Relaxed structures from a DFT study of an O vacancy holding one H in amorphous In-Ga-Zn oxide (In:Ga:Zn = 10:1:1)

They can include metastable forms and reference structures, such as a clean host or a free molecule. Learned potentials proposed many of the starting structures, and made any amorphous part.

A periodic cell (Ga6HIn60O104Zn6, charge +1), relaxed in HSE06:
177
Lattice="13.4252 0 0 0 13.4252 0 0 0 13.4252" pbc="T T T"
O 5.814 0.344 0.204
O 11.433 12.448 0.215
In 10.35 3.251 0.274
O 12.279 3.981 0.346
In 0.328 2.505 0.445
O 0.811 6.354 0.505
O 1.972 0.392 0.659
In 9.007 6.022 0.716
O 9.888 1.35 0.927
O 3.187 9.277 0.871
In 2.649 7.212 0.964
O 10.988 6.855 1.13
In 3.961 13.196 1.116
In 6.174 2.281 1.232
O 0.957 11.038 1.439
In 3.004 3.658 1.473
O 3.833 5.515 1.475
In 7.21 12.705 1.503
O 4.16 2.021 1.606
In 12.789 5.482 1.65
In 5.842 5.895 1.688
O 9.323 4.229 1.791
O 10.405 9.714 1.848
In 12.361 10.563 1.777
In 5.45 9.813 1.856
In 11.234 0.228 2.001
O 13.052 1.335 2.034
O 1.048 3.792 2.072
O 5.404 11.935 2.209
In 0.991 13.136 2.534
O 7.15 1.135 2.62
O 6.21 3.98 2.576
O 7.858 6.29 2.604
O 5.523 7.734 2.569
O 8.861 12.398 2.738
O 7.366 9.676 2.815
In 2.244 10.001 2.764
O 2.835 12.195 2.81
O 2.224 7.738 2.963
In 11.062 7.88 2.984
O 12.444 12.273 3.019
O 12.735 9.043 3.169
Ga 7.445 7.929 3.367
In 8.151 4.301 3.464
O 12.526 6.37 3.478
In 9.184 10.463 3.475
O 4.221 9.81 3.645
In 0.319 2.715 3.721
In 8.618 0.744 3.924
O 1.685 1.209 3.936
O 11.912 3.633 3.852
O 10.658 0.797 4.018
O 9.344 8.266 4.065
Zn 5.208 3.976 4.283
In 3.907 7.796 4.295
In 4.184 11.876 4.342
In 0.582 7.898 4.416
O 1.551 9.72 4.689
O 4.503 5.81 4.821
O 8.844 2.834 4.924
O 4.523 0.531 4.972
O 3.646 3.253 5.013
O 0.916 4.243 5.032
Zn 10.896 2.543 5.05
O 6.929 7.646 5.128
O 10.22 11.274 5.095
In 11.676 12.713 5.134
Ga 2.995 1.543 5.201
O 6.877 4.568 5.254
In 12.5 5.152 5.253
O 5.894 11.5 5.467
In 2.658 5.035 5.648
O 0.198 12.482 5.566
O 2.275 7.138 5.672
O 7.971 0.224 5.886
O 13.073 6.981 6.048
In 8.727 7.912 6.199
In 6.115 9.608 6.222
O 8.128 9.844 6.196
O 3.06 11.727 6.154
O 12.163 1.424 6.257
O 4.614 8.185 6.35
In 5.948 13.381 6.304
In 5.879 6.268 6.391
In 1.145 10.785 6.388
H 8.325 0.881 6.493
Ga 7.833 3.508 6.462
O 11.153 4.188 6.551
O 10.501 7.138 6.593
O 2.066 1.522 6.818
O 12.837 9.664 6.96
In 9.487 11.05 7.071
In 0.39 0.346 7.181
Ga 12.054 8.058 7.176
O 8.596 4.879 7.429
In 2.78 7.843 7.566
O 2.714 5.153 7.736
O 11.021 12.369 7.653
O 7.111 7.455 7.81
In 12.01 2.798 7.867
O 0.203 4.099 7.876
In 3.903 11.235 7.938
In 10.507 5.604 8.009
O 5.744 4.92 8.122
O 2.341 9.808 8.129
O 0.522 11.978 8.239
O 5.281 12.952 8.161
In 1.956 3.029 8.284
O 10.387 9.512 8.281
O 5.719 10.172 8.273
Zn 12.147 10.886 8.331
O 8.356 12.079 8.532
In 6.152 2.749 8.637
O 12.24 7.016 8.741
O 3.923 2.5 8.788
O 0.152 1.622 8.949
In 0.557 5.679 9.044
O 10.655 1.712 9.055
In 7.602 5.755 9.064
O 4.171 7.298 9.149
Zn 6.603 11.782 9.171
In 9.875 13.216 9.252
In 4.041 5.162 9.392
O 1.487 7.492 9.383
In 5.998 8.447 9.494
O 10.991 4.277 9.617
In 4.064 0.553 9.672
O 9.462 6.636 9.664
O 3.202 12.08 9.702
In 1.379 11.053 9.882
O 7.663 3.809 10.073
In 9.735 8.775 10.068
O 12.731 10.235 10.13
O 5.92 1.335 10.175
O 2.047 4.423 10.229
In 9.498 2.888 10.428
In 13.156 8.213 10.528
In 12.353 1.33 10.603
O 6.478 6.512 10.661
O 7.698 9.086 10.654
In 3.083 8.091 10.815
O 11.291 12.927 10.824
O 8.752 0.819 10.866
O 4.681 9.393 10.959
O 4.685 4.147 11.075
In 11.005 5.796 11.099
O 13.173 6.012 11.056
O 6.333 11.867 11.108
O 2.956 1.116 11.326
Zn 3.154 3.016 11.412
O 11.211 7.87 11.379
O 1.558 9.396 11.358
O 9.956 10.278 11.748
In 6.869 0.613 11.834
In 6.559 4.403 11.823
O 0.87 12.026 11.795
O 10.861 2.196 11.873
In 12.064 11.286 11.918
Zn 7.376 7.471 12.025
Ga 5.01 10.854 12.035
In 7.934 10.672 12.132
O 0.215 1.381 12.157
In 1.391 5.364 12.166
Ga 1.663 0.225 12.265
O 2.966 6.731 12.308
O 9.686 4.843 12.396
In 10.014 0.203 12.568
O 7.079 2.661 12.841
O 3.641 11.752 12.866
O 2.059 3.547 12.991
In 1.906 10.553 13.084
O 8.233 12.558 13.055
O 8.719 7.907 13.245
O 12.48 9.724 13.233
O 6.909 5.784 13.347
In 10.628 8.73 13.293
O 6.234 10.181 13.319

A periodic cell (Ga6HIn60O104Zn6, charge +1), relaxed in r2SCAN:
177
Lattice="13.4252 0 0 0 13.4252 0 0 0 13.4252" pbc="T T T"
O 6.825 5.842 0.084
O 11.404 12.437 0.118
O 5.805 0.307 0.232
In 10.388 3.251 0.272
O 12.336 3.998 0.253
In 0.374 2.439 0.479
O 1.868 0.402 0.643
O 0.828 6.367 0.578
In 8.972 6.047 0.737
O 3.243 9.245 0.847
O 9.825 1.361 0.866
In 2.721 7.144 0.99
O 11 6.833 1.096
In 3.91 13.191 1.114
In 6.165 2.228 1.376
O 0.972 10.984 1.386
In 7.198 12.656 1.473
O 3.824 5.405 1.595
O 4.144 1.907 1.674
In 12.811 5.412 1.703
O 10.425 9.659 1.728
In 12.392 10.481 1.651
O 9.384 4.263 1.801
In 5.386 9.78 1.808
In 2.986 3.55 1.937
In 5.819 5.782 1.917
In 11.068 0.115 1.959
O 12.897 1.301 2.033
O 0.947 3.759 2.144
O 5.375 11.903 2.211
In 0.888 13.084 2.486
O 7.862 6.334 2.626
O 8.972 12.417 2.574
O 7.125 1.008 2.719
O 5.479 7.689 2.669
O 7.338 9.667 2.711
O 6.303 3.894 2.822
In 2.253 9.963 2.756
O 2.778 12.174 2.775
O 12.36 12.153 2.922
O 2.267 7.705 2.969
In 11.07 7.856 2.959
O 12.748 9.039 3.133
In 9.186 10.445 3.242
Ga 7.436 7.96 3.391
In 8.283 4.378 3.515
O 12.534 6.377 3.514
O 4.228 9.801 3.662
O 1.598 1.172 3.804
In 0.201 2.672 3.808
O 11.839 3.734 3.847
O 10.639 0.615 4.049
In 8.562 0.636 4.082
O 9.353 8.335 4.055
O 3.431 3.278 4.291
In 3.967 7.742 4.312
In 4.183 11.891 4.288
In 0.577 7.865 4.418
Zn 5.357 3.552 4.578
O 1.584 9.66 4.697
O 4.484 0.56 4.841
Zn 10.971 2.357 4.826
O 9.003 2.816 4.883
O 4.753 5.571 4.945
Ga 2.959 1.558 4.969
O 10.05 11.174 4.973
In 11.661 12.407 5.017
O 0.869 4.242 5.061
O 6.92 7.866 5.163
In 12.468 5.2 5.33
O 0.195 12.508 5.394
In 2.723 4.942 5.532
O 7.908 5.251 5.459
O 5.859 11.552 5.482
O 2.312 7.018 5.602
H 6.071 2.688 5.747
O 8.011 0.051 5.984
O 12.378 1.677 6.082
O 13.034 7.051 6.11
O 2.967 11.816 6.076
In 5.96 0.118 6.21
In 8.818 8.078 6.216
In 6.057 9.639 6.178
Ga 8.983 4.033 6.319
In 1.088 10.798 6.33
In 6.089 6.235 6.384
O 4.594 8.14 6.356
O 2.085 1.656 6.611
O 10.908 4.267 6.55
O 10.448 7 6.617
O 8.041 9.887 6.597
In 8.991 11.659 6.731
O 12.729 9.744 6.777
In 0.44 0.4 7.002
Ga 11.927 8.149 7.221
O 10.861 12.412 7.446
In 2.739 7.844 7.5
O 2.775 4.977 7.638
In 11.996 2.84 7.776
O 0.102 4.229 7.777
In 3.861 11.249 7.816
O 7.172 7.316 7.871
O 2.256 9.818 8.026
O 8.8 4.272 8.1
O 0.409 12.051 8.115
O 5.217 12.978 8.056
In 1.889 3.048 8.203
O 5.768 4.81 8.228
O 10.524 9.29 8.195
Zn 11.918 10.881 8.166
In 10.568 5.698 8.257
O 5.635 10.175 8.265
O 8.324 12.041 8.698
O 0.192 1.682 8.832
O 3.779 2.378 8.832
O 12.244 7.055 8.784
O 10.684 1.763 8.983
In 0.48 5.668 9.128
O 4.163 7.312 9.106
Zn 6.499 11.838 9.132
In 7.579 5.673 9.2
In 9.851 13.274 9.192
In 5.804 2.963 9.286
O 1.515 7.453 9.332
In 3.929 5.245 9.385
In 5.988 8.455 9.463
O 3.143 11.992 9.642
In 3.983 0.446 9.653
O 11.18 4.306 9.755
O 9.411 6.59 9.807
In 1.274 11.063 9.753
In 9.732 8.759 10.001
O 12.679 10.257 9.996
O 5.892 1.148 10.168
O 2.031 4.436 10.242
In 9.49 2.976 10.332
O 7.554 3.795 10.343
In 12.366 1.419 10.529
In 13.148 8.254 10.552
O 7.689 9.068 10.611
O 11.306 12.982 10.718
O 8.726 0.912 10.81
O 6.392 6.505 10.758
In 3.07 8.062 10.819
O 4.723 3.998 10.939
O 4.672 9.357 10.982
O 6.274 11.865 11.079
O 13.226 6.065 11.152
In 11.089 5.759 11.313
O 1.521 9.373 11.292
O 2.987 1.058 11.376
O 11.206 7.853 11.362
Zn 3.089 2.969 11.489
O 9.957 10.28 11.658
O 0.836 12.007 11.731
O 10.857 2.241 11.814
In 12.034 11.307 11.814
In 6.876 0.625 11.884
In 6.46 4.492 12.028
Zn 7.326 7.531 12.04
In 7.922 10.708 12.027
Ga 4.988 10.847 12.029
O 0.238 1.433 12.081
Ga 1.62 0.197 12.234
In 1.399 5.301 12.283
O 3.018 6.662 12.309
O 9.631 4.837 12.44
In 10.022 0.261 12.475
O 3.605 11.748 12.849
O 6.942 2.682 12.945
In 1.893 10.513 13.02
O 8.236 12.583 12.981
O 2.135 3.517 13.123
O 12.51 9.699 13.092
O 8.689 7.922 13.233
In 10.614 8.718 13.216
O 6.246 10.202 13.297

A periodic cell (Ga6HIn60O104Zn6, charge +1), relaxed in HSE06:
177
Lattice="13.4252 0 0 0 13.4252 0 0 0 13.4252" pbc="T T T"
O 6.832 5.838 0.11
O 11.387 12.457 0.109
O 5.803 0.332 0.249
In 10.367 3.269 0.271
O 12.303 4.017 0.285
In 0.31 2.483 0.43
O 0.861 6.362 0.54
O 1.937 0.366 0.635
In 8.974 6.058 0.731
O 3.261 9.235 0.85
O 9.863 1.375 0.884
In 2.734 7.168 0.969
O 11.004 6.853 1.101
In 3.94 13.161 1.105
In 6.163 2.254 1.38
O 1.006 10.944 1.374
In 2.999 3.599 1.53
O 3.874 5.439 1.488
In 7.207 12.693 1.49
In 12.804 5.485 1.642
O 4.145 1.961 1.669
O 10.454 9.669 1.736
In 12.433 10.452 1.66
O 9.375 4.278 1.788
In 5.418 9.772 1.817
In 11.154 0.151 1.927
In 5.847 5.788 1.95
O 12.973 1.306 1.991
O 1.025 3.773 2.045
O 5.406 11.889 2.178
In 0.954 13.115 2.471
O 7.894 6.342 2.641
O 8.957 12.42 2.587
O 7.164 1.053 2.692
O 5.512 7.678 2.718
O 7.359 9.648 2.714
In 2.269 9.953 2.755
O 2.805 12.167 2.768
O 6.301 3.897 2.851
O 12.43 12.16 2.874
O 2.29 7.687 2.969
In 11.079 7.856 2.963
O 12.763 9.005 3.122
In 9.193 10.459 3.214
Ga 7.467 7.957 3.425
In 8.287 4.361 3.498
O 12.523 6.347 3.484
O 4.228 9.799 3.635
In 0.341 2.751 3.729
O 1.58 1.152 3.884
O 11.928 3.656 3.878
O 10.686 0.593 4.001
In 8.61 0.67 4.039
O 9.392 8.373 4.058
In 3.979 7.745 4.321
In 4.174 11.865 4.311
In 0.601 7.84 4.406
Zn 5.391 3.46 4.63
O 3.499 3.198 4.678
O 1.55 9.661 4.676
O 9.066 2.819 4.849
O 4.44 0.498 4.872
Zn 11.048 2.302 4.87
In 11.675 12.351 4.912
O 0.922 4.291 5.027
O 4.78 5.606 4.962
O 10.053 11.164 4.971
Ga 2.92 1.488 5.104
O 7.018 7.908 5.215
In 12.491 5.161 5.308
O 7.851 5.171 5.422
O 5.845 11.555 5.505
O 0.137 12.488 5.465
In 2.773 4.954 5.576
O 2.339 7.034 5.629
H 6.18 2.469 5.76
O 8.014 0.054 5.899
O 13.025 7.023 6.058
O 2.948 11.755 6.059
In 5.977 0.154 6.189
In 8.919 8.231 6.224
In 6.09 9.664 6.219
O 12.234 1.624 6.269
Ga 8.994 4.028 6.289
O 4.621 8.189 6.329
In 1.072 10.784 6.333
In 6.151 6.267 6.351
O 10.911 4.291 6.548
O 10.436 7.014 6.591
O 2.008 1.517 6.729
O 8.055 9.959 6.673
In 8.988 11.747 6.717
O 12.737 9.707 6.798
In 0.288 0.368 7.094
Ga 11.949 8.108 7.201
In 2.78 7.893 7.489
O 10.822 12.373 7.549
O 2.72 4.955 7.667
O 0.084 4.203 7.79
In 3.851 11.275 7.802
In 11.927 2.881 7.876
O 7.119 7.314 7.91
O 2.262 9.829 8.028
O 5.183 13.016 8.027
O 8.776 4.328 8.053
O 0.382 12.011 8.148
In 1.84 3.015 8.178
O 5.757 4.77 8.236
In 10.526 5.715 8.226
O 10.508 9.233 8.201
Zn 11.898 10.84 8.177
O 5.608 10.19 8.28
O 8.24 12.192 8.637
O 12.243 7.02 8.752
O 0.125 1.694 8.908
O 3.71 2.417 8.924
O 10.618 1.762 9.043
In 0.507 5.682 9.075
O 4.153 7.307 9.093
Zn 6.458 11.869 9.134
In 7.558 5.669 9.201
In 9.822 13.272 9.233
In 5.786 2.965 9.322
In 3.928 5.24 9.347
O 1.5 7.476 9.312
In 5.983 8.457 9.455
In 3.949 0.45 9.63
O 3.12 12.005 9.614
O 11.124 4.306 9.724
O 9.402 6.592 9.796
In 1.268 11.057 9.767
In 9.715 8.749 10.011
O 12.671 10.245 10.024
O 5.85 1.149 10.182
O 2.024 4.494 10.24
O 7.555 3.797 10.347
In 9.468 2.969 10.38
In 13.137 8.245 10.515
In 12.326 1.393 10.572
O 7.68 9.07 10.61
O 6.408 6.492 10.78
In 3.055 8.074 10.784
O 11.267 12.977 10.755
O 8.697 0.914 10.88
O 4.72 4.034 10.931
O 4.668 9.338 10.96
O 13.203 6.069 11.104
O 6.278 11.848 11.095
O 2.95 1.048 11.349
Zn 3.05 2.966 11.326
In 11.06 5.779 11.254
O 1.52 9.376 11.291
O 11.204 7.861 11.353
O 9.935 10.276 11.66
O 0.842 11.997 11.742
O 10.843 2.246 11.839
In 12.026 11.308 11.826
In 6.841 0.629 11.893
In 6.446 4.528 12.023
In 7.916 10.707 12.038
Ga 5.006 10.801 12.027
O 0.204 1.391 12.118
Zn 7.293 7.572 12.064
Ga 1.616 0.191 12.242
In 1.405 5.362 12.205
O 3.007 6.706 12.287
O 9.656 4.857 12.438
In 9.986 0.258 12.508
O 3.64 11.712 12.847
O 6.888 2.713 12.943
O 2.086 3.526 12.989
In 1.923 10.509 13.012
O 8.209 12.573 13.005
O 12.479 9.714 13.105
O 8.709 7.912 13.223
In 10.61 8.728 13.215
O 6.252 10.104 13.274

A periodic cell (Ga6HIn60O104Zn6, charge +1), relaxed in r2SCAN:
177
Lattice="13.4252 0 0 0 13.4252 0 0 0 13.4252" pbc="T T T"
O 6.249 10.345 0.049
O 11.434 12.457 0.127
O 5.772 0.382 0.245
In 10.472 3.305 0.269
O 2.131 0.607 0.395
O 12.482 3.662 0.504
In 0.586 2.146 0.739
O 0.808 6.028 0.744
In 9.038 6.067 0.707
O 2.929 9.273 0.681
O 9.994 1.397 0.911
In 2.538 7.188 0.882
O 10.972 6.892 0.994
In 3.906 13.27 1.197
In 6.185 2.317 1.255
O 3.903 5.609 1.394
In 3.102 3.748 1.483
O 0.928 11.186 1.454
In 7.237 12.783 1.517
In 12.368 10.551 1.613
O 10.44 9.706 1.718
O 4.194 2.061 1.809
O 9.417 4.263 1.81
In 5.888 6.009 1.757
In 11.178 0.168 2.044
In 12.982 4.986 2.011
In 5.632 9.919 2.036
O 1.237 3.495 2.335
O 13.233 1.074 2.436
O 5.444 12.056 2.386
O 7.266 1.212 2.619
O 6.205 4.037 2.573
O 7.933 6.343 2.635
In 2.251 9.955 2.61
O 5.615 7.825 2.705
O 8.988 12.467 2.669
In 11.152 7.841 2.845
O 2.785 12.32 2.848
O 2.304 7.729 2.883
O 12.882 8.958 2.921
O 7.524 9.709 2.88
O 12.131 12.077 3.03
In 0.787 12.764 3.19
In 8.153 4.325 3.442
In 9.378 10.519 3.424
O 12.561 6.34 3.525
Ga 7.66 7.974 3.5
O 4.171 9.894 3.59
O 12.121 3.657 3.735
In 8.596 0.686 4.066
O 10.671 0.909 4.09
In 0.445 2.478 4.068
O 9.543 8.355 4.08
In 3.965 7.81 4.246
Zn 5.204 3.947 4.27
In 0.653 7.833 4.292
In 4.116 11.946 4.396
O 1.555 9.72 4.564
O 1.804 1.044 4.705
O 4.529 5.777 4.738
Zn 10.789 2.76 4.764
O 8.812 2.835 4.902
O 4.772 0.51 5.111
O 1.002 4.203 5.12
O 10.319 11.262 5.111
O 6.882 4.541 5.233
O 7.199 7.579 5.244
O 0.154 12.238 5.2
In 12.591 5.148 5.303
In 11.604 12.841 5.307
O 3.836 3.27 5.382
O 2.339 7.177 5.54
Ga 3.347 1.548 5.628
In 2.718 5.067 5.757
O 8.034 10.015 5.909
O 5.415 11.294 5.919
O 8.21 13.29 5.923
O 12.663 1.316 6.065
O 13.282 6.929 6.081
O 2.718 12.039 6.118
In 5.971 6.25 6.308
O 4.666 8.063 6.335
In 8.986 8.208 6.34
In 1.055 10.572 6.326
O 11.206 4.004 6.431
In 6.256 13.206 6.354
Ga 7.778 3.455 6.452
O 10.594 6.977 6.46
In 6.197 9.419 6.504
In 0.993 0.107 6.661
In 9.199 11.365 6.884
O 12.705 9.579 6.96
Ga 12.12 7.889 7.122
O 2.556 1.276 7.403
O 8.585 4.8 7.442
In 2.812 7.772 7.558
O 10.898 12.454 7.593
H 9.54 1.891 7.732
In 12.164 2.6 7.67
In 3.91 11.316 7.699
O 2.626 5.592 7.796
O 0.306 3.98 7.9
In 10.506 5.469 7.935
O 7.127 7.666 7.885
O 2.383 9.802 7.913
O 9.976 9.46 7.994
O 0.422 11.951 7.971
O 5.76 5.048 8.081
O 5.318 13.012 8.149
Zn 12.018 10.949 8.164
O 5.616 10.171 8.434
O 10.16 1.806 8.474
In 6.145 2.819 8.624
O 8.221 12.032 8.634
O 12.187 6.835 8.677
In 1.791 2.768 8.8
O 3.968 2.944 8.817
O 13.391 1.547 9.028
In 0.605 5.689 9.001
In 7.577 5.845 9.016
O 4.149 7.333 9.266
Zn 6.448 11.771 9.29
In 9.738 13.229 9.256
In 3.951 0.666 9.361
In 4.006 5.133 9.365
O 1.377 7.597 9.377
O 3.132 12.145 9.492
O 10.957 4.17 9.587
O 9.464 6.633 9.575
In 5.926 8.466 9.647
In 1.319 11.127 9.692
In 9.641 8.832 9.934
O 12.611 10.31 9.957
O 7.552 3.877 10.058
O 5.731 1.419 10.201
O 1.918 4.378 10.278
In 9.378 2.982 10.419
In 13.145 8.301 10.552
O 6.51 6.518 10.711
O 7.667 9.129 10.713
O 11.219 13.065 10.736
O 8.675 0.914 10.801
O 2.558 1.369 10.79
In 12.377 1.431 10.758
In 2.991 8.124 10.853
In 10.989 5.83 10.986
O 13.111 6.032 11.067
O 4.588 4.336 11.225
O 11.153 7.943 11.235
O 4.656 9.354 11.19
O 1.499 9.537 11.215
O 6.266 11.895 11.204
Zn 3.202 3.078 11.495
O 9.951 10.362 11.645
O 0.834 12.127 11.615
In 6.765 0.644 11.81
O 10.78 2.246 11.789
In 12.002 11.349 11.779
In 6.512 4.483 11.855
Zn 7.409 7.484 12.045
Ga 1.675 0.311 12.068
In 7.929 10.699 12.176
Ga 4.961 10.877 12.178
O 0.142 1.337 12.321
In 1.173 5.211 12.268
O 2.652 6.714 12.26
O 9.728 4.849 12.361
In 9.984 0.256 12.554
O 7.038 2.688 12.816
O 3.576 11.834 12.899
O 12.564 9.739 13.032
In 1.766 10.672 12.995
O 8.211 12.642 13.03
O 2.1 3.476 13.068
In 10.646 8.73 13.189
O 8.681 8.019 13.261
O 6.956 5.822 13.404

A periodic cell (Ga6HIn60O104Zn6, charge +1), relaxed in HSE06:
177
Lattice="13.4252 0 0 0 13.4252 0 0 0 13.4252" pbc="T T T"
O 6.259 10.298 0.058
O 11.418 12.511 0.087
O 5.767 0.387 0.249
In 10.481 3.309 0.282
O 2.166 0.626 0.36
O 12.48 3.633 0.543
In 0.608 2.144 0.722
O 0.823 6.018 0.714
In 9.043 6.062 0.708
O 2.864 9.245 0.663
O 10.014 1.405 0.922
In 2.543 7.175 0.875
O 10.965 6.899 1.01
In 3.907 13.258 1.187
In 6.18 2.321 1.265
In 3.12 3.758 1.435
O 3.92 5.611 1.377
O 0.941 11.166 1.46
In 7.227 12.801 1.52
In 12.393 10.509 1.642
O 10.456 9.702 1.732
O 4.195 2.082 1.788
O 9.402 4.263 1.802
In 5.899 6.02 1.766
In 11.216 0.177 2.023
In 13.014 4.986 1.987
In 5.677 9.915 2.071
O 1.265 3.5 2.296
O 13.272 1.064 2.417
O 5.45 12.042 2.367
O 7.278 1.224 2.613
O 6.209 4.047 2.575
O 7.94 6.341 2.646
In 2.261 9.934 2.594
O 5.599 7.821 2.71
O 8.951 12.45 2.67
O 2.781 12.353 2.849
O 2.316 7.716 2.879
In 11.152 7.817 2.858
O 12.876 8.918 2.926
O 7.544 9.68 2.92
O 12.139 12.072 2.989
In 0.779 12.744 3.191
In 8.151 4.317 3.436
In 9.396 10.52 3.414
O 12.567 6.304 3.497
Ga 7.727 7.956 3.546
O 4.161 9.897 3.572
O 12.155 3.619 3.754
In 8.606 0.671 4.049
In 0.5 2.5 4.016
O 10.674 0.887 4.078
O 9.575 8.36 4.096
In 3.972 7.8 4.237
Zn 5.212 3.949 4.286
In 0.669 7.825 4.276
In 4.079 11.938 4.401
O 1.525 9.733 4.535
O 1.777 1.061 4.736
Zn 10.81 2.735 4.773
O 4.534 5.776 4.757
O 8.831 2.849 4.899
O 4.735 0.494 5.124
O 1.034 4.217 5.086
O 10.282 11.305 5.107
O 6.895 4.535 5.234
O 0.13 12.243 5.19
In 12.618 5.122 5.279
O 7.238 7.559 5.274
In 11.589 12.852 5.339
O 3.827 3.267 5.38
O 2.345 7.186 5.538
Ga 3.329 1.553 5.646
In 2.73 5.074 5.757
O 5.385 11.284 5.911
O 8.16 13.296 5.89
O 13.251 6.929 6.018
O 8.019 10.005 5.965
O 12.616 1.27 6.141
O 2.694 12.029 6.113
In 5.987 6.248 6.302
O 4.688 8.053 6.316
In 1.04 10.565 6.311
In 6.225 13.191 6.34
O 11.243 4.02 6.449
In 8.956 8.219 6.438
Ga 7.797 3.465 6.455
O 10.566 7.01 6.51
In 6.177 9.431 6.519
In 0.975 0.097 6.657
In 9.172 11.389 6.884
O 12.701 9.571 6.963
Ga 12.13 7.878 7.098
O 2.527 1.269 7.412
O 8.6 4.8 7.461
In 2.838 7.774 7.547
O 10.867 12.444 7.604
In 12.18 2.612 7.691
In 3.882 11.311 7.695
H 9.534 1.935 7.776
O 2.645 5.609 7.781
O 0.339 3.974 7.899
In 10.515 5.475 7.941
O 7.141 7.675 7.909
O 2.383 9.786 7.866
O 9.949 9.496 8.05
O 0.414 11.938 7.962
O 5.778 5.064 8.075
O 5.292 12.997 8.129
Zn 11.992 10.931 8.168
O 5.592 10.166 8.439
O 10.158 1.814 8.503
In 6.154 2.821 8.635
O 8.19 12.089 8.611
O 12.223 6.835 8.654
In 1.792 2.755 8.818
O 3.978 2.935 8.795
In 0.621 5.682 8.998
In 7.589 5.847 9.026
O 13.37 1.593 9.082
In 3.951 0.664 9.337
In 4.019 5.136 9.335
O 4.149 7.34 9.267
Zn 6.429 11.775 9.291
In 9.716 13.241 9.259
O 1.383 7.589 9.376
O 3.102 12.155 9.466
O 10.941 4.192 9.593
O 9.475 6.642 9.586
In 5.924 8.466 9.655
In 1.293 11.154 9.701
In 9.629 8.826 9.968
O 12.603 10.322 9.975
O 7.562 3.882 10.075
O 5.736 1.389 10.178
O 1.94 4.387 10.256
In 9.384 2.987 10.416
In 13.14 8.3 10.492
O 6.525 6.522 10.708
O 7.656 9.133 10.729
O 11.189 13.057 10.731
O 8.664 0.925 10.82
O 2.574 1.372 10.767
In 12.353 1.397 10.788
In 2.982 8.132 10.844
In 10.996 5.836 10.993
O 13.116 6.013 11.048
O 4.608 4.337 11.179
O 11.178 7.947 11.235
O 4.651 9.339 11.195
O 1.491 9.548 11.194
O 6.259 11.88 11.216
Zn 3.214 3.09 11.471
O 0.847 12.139 11.618
O 9.928 10.347 11.669
In 6.746 0.657 11.814
O 10.767 2.249 11.792
In 11.954 11.343 11.791
In 6.505 4.501 11.855
Ga 1.684 0.325 12.046
Zn 7.387 7.501 12.065
In 1.198 5.232 12.235
O 2.662 6.725 12.249
In 7.918 10.712 12.181
Ga 4.969 10.847 12.199
O 0.166 1.361 12.305
O 9.769 4.86 12.384
In 9.951 0.277 12.564
O 6.976 2.701 12.817
O 3.584 11.795 12.923
O 2.109 3.497 13.039
In 1.757 10.671 12.985
O 8.192 12.65 13.034
O 12.533 9.769 13.057
O 8.711 7.986 13.248
In 10.653 8.719 13.204
O 6.952 5.827 13.409
